Relaxed structures: Pnma Co2Si(100) on R-3m YOF(01-12)

1 cell of Co2Si(100) on 1 of YOF(01-12), with [010] along [2-1-10]; the film is strained by +3.5% and −4.8% in the plane and +0.7% along its normal. The learned potential PET-MAD placed the film on the substrate, for up to three pairs of terminations. DFT then relaxed up to 6 Å on each side of the interface, with the rest of the substrate held and the rest of the film rigid, and the same atoms of each slab alone.

The slab of R-3m YOF(01-12) alone (12 F, 12 O and 12 Y atoms), relaxed in r2SCAN+rVV10:
36
Lattice="3.786 0 0 0 6.6469 0 0 0 30.72" pbc="T T F"
F 1.893 1.251 6.725
O 0.002 4.604 6.866
Y 0.003 2.542 7.613
Y 1.894 5.513 7.628
F 0 0.275 8.343
O 1.895 3.366 8.453
O 1.894 5.735 9.882
F 0.003 2.275 9.966
Y 1.893 3.607 10.67
Y 0 6.623 10.744
F 1.894 1.315 11.439
O 0 4.492 11.516
O 0 0.181 13.013
F 1.893 3.334 13.072
Y 0 4.681 13.76
Y 1.893 1.065 13.862
F 0 2.412 14.551
O 1.893 5.566 14.61
O 1.893 1.259 16.109
F 0 4.412 16.169
Y 1.893 5.76 16.857
Y 0 2.143 16.959
F 1.893 3.491 17.647
O 0 6.644 17.706
O 3.786 2.332 19.203
F 1.893 5.5 19.274
Y 3.785 0.199 19.971
Y 1.893 3.219 20.041
F 3.785 4.562 20.744
O 1.892 1.085 20.828
O 1.892 3.457 22.255
F 3.785 6.548 22.377
Y 1.892 1.311 23.077
Y 3.786 4.284 23.094
O 3.785 2.219 23.829
F 1.892 5.577 23.974

The strained slab of Pnma Co2Si(100) alone (20 Co and 10 Si atoms), relaxed in r2SCAN+rVV10:
30
Lattice="3.786 0 0 0 6.6469 0 0 0 24" pbc="T T F"
Co 0.004 2.103 6.453
Co 1.897 5.454 6.608
Si 1.897 0.982 7.119
Si 0.004 4.379 7.301
Co 1.897 3.188 7.564
Co 0.004 6.611 7.898
Co 0.004 2.335 8.72
Co 1.897 5.226 8.919
Co 1.897 0.928 9.521
Si 1.897 3.139 9.852
Si 0.004 6.461 10.143
Co 0.004 4.26 10.393
Co 0.004 1.903 11.058
Co 1.897 5.731 11.33
Co 1.895 3.38 12.07
Si 1.897 1.16 12.214
Si 0.004 4.484 12.645
Co 0.003 0.058 12.831
Co 0.004 2.354 13.485
Co 1.897 5.327 13.755
Si 1.896 3.195 14.449
Co 1.898 0.966 14.538
Co 0.003 4.289 15.067
Si 0.006 6.542 15.149
Co 0.005 2.019 15.992
Co 1.897 5.605 16.192
Co 1.9 3.338 16.643
Si 1.898 1.098 16.984
Si 0.007 4.406 17.305
Co 0.004 6.613 17.495

The interface (20 Co, 12 F, 12 O, 10 Si and 12 Y atoms), relaxed in r2SCAN+rVV10:
66
Lattice="3.786 0 0 0 6.6469 0 0 0 44.8" pbc="T T F"
F 1.893 1.251 7.208
O 0.002 4.604 7.349
Y 0.003 2.542 8.096
Y 1.894 5.513 8.112
F 0 0.275 8.827
O 1.895 3.366 8.936
F 0.003 2.275 10.45
O 1.894 5.735 10.366
Y 1.893 3.607 11.153
Y 0 6.623 11.227
F 1.894 1.315 11.923
O 0 4.492 11.999
O 0 0.181 13.497
F 1.893 3.334 13.556
Y 0 4.681 14.244
Y 1.893 1.065 14.346
F 0 2.412 15.034
O 1.893 5.566 15.094
O 1.893 1.259 16.593
F 0 4.412 16.652
Y 1.893 5.76 17.34
Y 0 2.143 17.442
F 1.893 3.491 18.131
O 0 6.644 18.19
O 3.786 2.334 19.696
F 1.893 5.487 19.755
Y 3.786 0.192 20.438
Y 1.892 3.214 20.553
O 1.893 1.068 21.296
F 3.785 4.566 21.254
O 1.892 3.405 22.783
F 3.785 6.577 22.83
Y 1.892 1.232 23.542
Y 3.784 4.316 23.631
O 3.785 2.166 24.297
F 1.893 5.625 24.259
Co 3.783 2.3 26.157
Si 3.783 4.429 26.898
Co 3.783 6.642 26.909
Si 1.89 1.148 27.187
Co 1.89 3.326 27.579
Co 1.89 5.613 28.102
Co 3.783 1.927 28.49
Co 3.782 4.233 29.184
Si 3.783 6.455 29.271
Si 1.889 3.121 29.795
Co 1.89 0.91 29.864
Co 1.889 5.254 30.549
Co 3.782 2.337 30.897
Co 3.782 0.02 31.553
Si 3.783 4.452 31.708
Si 1.889 1.127 32.159
Co 1.889 3.348 32.302
Co 1.889 5.657 32.968
Co 3.782 1.942 33.286
Co 3.785 4.246 33.995
Si 3.782 6.46 34.025
Si 1.891 3.121 34.551
Co 1.888 0.9 34.654
Co 1.891 5.238 35.36
Co 3.783 2.307 35.747
Co 3.782 0.01 36.251
Si 3.784 4.485 36.79
Si 1.889 1.108 36.935
Co 1.89 3.309 36.892
Co 1.89 5.607 37.583

The strained slab of Pnma Co2Si(100) alone (20 Co and 10 Si atoms), relaxed in r2SCAN+rVV10:
30
Lattice="3.786 0 0 0 6.6469 0 0 0 25.6" pbc="T T F"
Co 3.779 2.204 7.136
Si 3.779 4.369 7.712
Co 3.779 6.579 7.838
Si 1.886 1.089 8.039
Co 1.886 3.279 8.432
Co 1.886 5.558 8.961
Co 3.779 1.885 9.378
Co 3.779 4.19 10.029
Si 3.779 6.402 10.173
Co 1.886 0.88 10.728
Si 1.886 3.094 10.662
Co 1.886 5.222 11.412
Co 3.779 2.314 11.763
Co 3.779 6.644 12.434
Si 3.779 4.427 12.579
Si 1.885 1.102 13.029
Co 1.886 3.323 13.173
Co 1.886 5.633 13.838
Co 3.779 1.918 14.156
Co 3.781 4.221 14.865
Si 3.779 6.435 14.895
Si 1.888 3.096 15.421
Co 1.885 0.875 15.525
Co 1.888 5.213 16.23
Co 3.78 2.282 16.618
Co 3.778 6.633 17.121
Si 3.781 4.46 17.66
Si 1.885 1.083 17.805
Co 1.887 3.284 17.762
Co 1.886 5.583 18.453

The interface (20 Co, 12 F, 12 O, 10 Si and 12 Y atoms), relaxed in r2SCAN+rVV10:
66
Lattice="3.786 0 0 0 6.6469 0 0 0 44.8" pbc="T T F"
F 1.893 1.251 7.28
O 0.002 4.604 7.421
Y 0.003 2.542 8.168
Y 1.894 5.513 8.183
F 0 0.275 8.898
O 1.895 3.366 9.008
O 1.894 5.735 10.437
F 0.003 2.275 10.521
Y 1.893 3.607 11.225
Y 0 6.623 11.299
F 1.894 1.315 11.994
O 0 4.492 12.071
O 0 0.181 13.568
F 1.893 3.334 13.627
Y 0 4.681 14.316
Y 1.893 1.065 14.418
F 0 2.412 15.106
O 1.893 5.566 15.165
O 1.893 1.259 16.665
F 0 4.412 16.724
Y 1.893 5.76 17.412
Y 0 2.143 17.514
F 1.893 3.491 18.202
O 0 6.644 18.261
O 0 2.334 19.763
F 1.893 5.489 19.828
Y 3.785 0.195 20.514
Y 1.893 3.211 20.614
F 0 4.562 21.314
O 1.893 1.075 21.37
O 1.893 3.408 22.848
F 0 6.581 22.9
Y 1.892 1.247 23.632
Y 3.785 4.306 23.673
F 1.893 5.639 24.323
O 3.785 2.168 24.4
Co 3.785 2.356 26.296
Si 0 4.527 26.8
Si 1.892 1.316 27.042
Co 1.893 5.709 27.343
Co 1.892 3.422 27.849
Co 3.785 0.438 28.067
Si 3.786 2.546 28.903
Co 0 4.787 28.987
Co 1.893 1.482 29.525
Si 1.893 5.904 29.535
Co 1.893 3.77 30.295
Co 3.785 0.09 30.56
Co 3.785 2.388 31.224
Si 0 4.604 31.416
Si 1.892 1.284 31.84
Co 1.893 5.71 31.984
Co 1.894 3.376 32.698
Co 3.784 0.519 32.967
Co 0.001 4.815 33.642
Si 3.786 2.607 33.848
Si 1.894 5.946 34.182
Co 1.892 1.511 34.511
Co 1.894 3.869 35.104
Co 0.002 0.073 35.303
Co 0 2.447 36.109
Co 1.893 5.896 36.498
Si 0.002 4.665 36.639
Si 1.892 1.466 36.879
Co 1.894 3.632 37.404
Co 3.785 0.308 37.538

The strained slab of Pnma Co2Si(100) alone (20 Co and 10 Si atoms), relaxed in r2SCAN+rVV10:
30
Lattice="3.786 0 0 0 6.6469 0 0 0 24" pbc="T T F"
Co 3.785 2.423 6.513
Si 3.785 4.624 6.68
Si 1.892 1.282 6.976
Co 1.892 5.695 7.324
Co 1.892 3.435 7.795
Co 3.785 0.386 8.019
Si 3.785 2.524 8.844
Co 3.785 4.767 8.93
Co 1.892 1.46 9.467
Si 1.892 5.882 9.505
Co 1.892 3.744 10.234
Co 3.785 0.07 10.513
Co 3.785 2.366 11.166
Si 3.785 4.579 11.361
Si 1.891 1.263 11.787
Co 1.892 5.689 11.93
Co 1.893 3.354 12.644
Co 3.784 0.498 12.913
Co 0.001 4.793 13.588
Si 3.785 2.586 13.794
Si 1.893 5.925 14.128
Co 1.891 1.49 14.457
Co 1.893 3.848 15.05
Co 0.001 0.052 15.249
Co 3.785 2.426 16.055
Co 1.893 5.875 16.444
Si 0.001 4.644 16.585
Si 1.892 1.444 16.825
Co 1.894 3.611 17.35
Co 3.784 0.287 17.484
